Relaxed structures from a DFT study of the Σ7 (111) twist grain boundary in fluorite CoSi2

They can include metastable forms and reference structures, such as a clean host or a free molecule. Learned potentials proposed many of the starting structures, and made any amorphous part.

One form of the boundary (56 Co and 112 Si atoms), relaxed in r2SCAN:
168
Lattice="9.9445 0 0.0001 4.9722 8.6122 -0.001 2.1227 -2.8761 24.5921" pbc="T T T"
Si 4.26 0.816 0.741
Si 7.085 3.278 0.742
Si 9.954 5.759 0.724
Si 12.782 8.211 0.737
Si 10.668 2.033 0.76
Si 3.548 4.503 0.756
Si 6.399 6.968 0.754
Co 4.26 6.562 1.512
Co 2.142 0.399 1.582
Co 8.522 1.653 1.556
Co 4.964 2.861 1.583
Co 11.355 4.101 1.553
Co 7.827 5.322 1.556
Co 10.654 7.8 1.577
Si 9.237 3.691 2.233
Si 9.934 -0.024 2.293
Si 6.382 1.231 2.331
Si 2.84 2.448 2.328
Si 5.667 4.939 2.301
Si 12.101 6.159 2.298
Si 8.538 7.382 2.332
Si 8.53 1.611 3.777
Si 11.382 4.117 3.777
Si 7.787 5.338 3.777
Si 14.207 6.559 3.789
Si 10.696 7.792 3.848
Si 2.114 0.367 3.852
Si 4.948 2.904 3.852
Co 9.901 -0.039 4.646
Co 12.13 6.13 4.648
Co 6.471 1.341 4.71
Co 2.704 2.467 4.707
Co 5.671 4.975 4.656
Co 8.583 7.254 4.716
Si 4.264 0.817 5.037
Si 7.765 -0.384 5.245
Si 10.457 2.043 5.244
Si 7.202 3.453 5.237
Si 3.547 4.451 5.248
Si 10.052 5.572 5.248
Si 6.442 6.997 5.249
Co 9.235 3.691 6.343
Si 10.462 -0.37 7.017
Si 7.761 1.994 7.007
Si 11.431 3.268 7.015
Si 5.1 4.654 7.017
Si 8.497 5.815 7.008
Si 12.126 6.785 7.015
Si 4.251 0.824 7.279
Co 2.749 -0.828 7.51
Co 6.434 0.34 7.493
Co 3.581 2.956 7.499
Co 9.901 1.691 7.646
Co 7.167 4.107 7.637
Co 10.622 5.273 7.653
Co 14.199 6.559 7.959
Si 2.078 1.239 8.416
Si 5.705 2.501 8.404
Si 9.956 7.339 8.416
Si 8.501 0.015 8.499
Si 12.771 4.903 8.521
Si 6.408 6.152 8.511
Si 9.232 3.689 8.613
Si 2.829 -0.819 9.932
Si 6.382 0.405 9.919
Si 3.547 2.877 9.925
Si 9.927 1.628 9.995
Si 7.106 4.114 9.991
Si 10.662 5.324 10.001
Si 14.199 6.547 10.15
Co 4.966 -1.219 10.689
Co 12.076 1.232 10.688
Co 5.67 2.463 10.673
Co 8.49 0.002 10.756
Co 9.239 3.683 10.807
Co 12.773 4.891 10.786
Co 6.412 6.15 10.771
Si 10.651 -0.399 11.532
Si 4.26 0.829 11.509
Si 7.785 2.052 11.507
Si 8.542 5.747 11.544
Si 11.366 3.262 11.592
Si 4.971 4.494 11.577
Si 12.055 6.961 11.577
Si 4.985 -1.228 13.015
Si 8.498 -0.014 13.048
Si 12.068 1.239 13.014
Si 5.674 2.471 13
Si 9.254 3.681 13.084
Si 12.78 4.904 13.082
Si 6.389 6.132 13.06
Co 10.628 -0.417 13.821
Co 4.267 0.842 13.806
Co 7.8 2.05 13.784
Co 8.55 5.731 13.836
Co 11.37 3.271 13.919
Co 4.964 4.501 13.903
Co 12.073 6.952 13.903
Si 2.84 -0.814 14.442
Si 6.377 0.409 14.59
Si 9.933 1.619 14.601
Si 7.113 4.105 14.597
Si 13.493 2.856 14.666
Si 10.658 5.328 14.673
Si 14.21 6.552 14.66
Si 7.808 2.044 15.978
Si 10.631 -0.419 16.081
Si 4.269 0.83 16.071
Si 8.538 5.718 16.093
Si 7.084 -1.606 16.176
Si 11.335 3.232 16.188
Si 14.962 4.494 16.176
Co 2.84 -0.826 16.632
Co 6.418 0.46 16.938
Co 7.139 4.042 16.946
Co 9.873 1.626 16.955
Co 13.458 2.777 17.093
Co 10.605 5.393 17.099
Co 14.291 6.561 17.082
Si 12.789 4.909 17.312
Si 4.914 -1.052 17.577
Si 8.543 -0.082 17.584
Si 11.94 1.079 17.575
Si 5.609 2.466 17.577
Si 9.279 3.739 17.585
Si 6.577 6.103 17.575
Co 7.804 2.042 18.248
Si 10.598 -1.264 19.343
Si 6.988 0.161 19.344
Si 13.492 1.282 19.343
Si 6.583 3.691 19.348
Si 9.275 6.117 19.347
Si 9.838 2.28 19.355
Si 12.776 4.916 19.554
Co 8.457 -1.521 19.876
Co 4.91 -0.397 19.944
Co 11.369 0.758 19.936
Co 14.336 3.266 19.885
Co 10.569 4.392 19.882
Co 7.138 5.772 19.946
Si 6.344 -2.059 20.743
Si 12.091 2.829 20.74
Si 14.926 5.366 20.739
Si 2.833 -0.826 20.803
Si 9.253 0.395 20.814
Si 5.658 1.616 20.815
Si 8.51 4.122 20.815
Si 8.501 -1.649 22.259
Si 4.939 -0.426 22.294
Si 11.373 0.794 22.291
Si 14.2 3.285 22.264
Si 10.658 4.502 22.26
Si 7.106 5.757 22.298
Si 7.803 2.042 22.359
Co 6.386 -2.067 23.014
Co 9.213 0.411 23.035
Co 5.685 1.632 23.039
Co 12.076 2.872 23.009
Co 8.518 4.08 23.036
Co 14.897 5.334 23.01
Co 12.78 -0.829 23.08
Si 10.641 -1.235 23.838
Si 13.492 1.23 23.836
Si 9.955 2.455 23.85
Si 6.372 3.7 23.831
Si 4.258 -2.478 23.855
Si 7.086 -0.026 23.868
Si 12.78 4.917 23.851
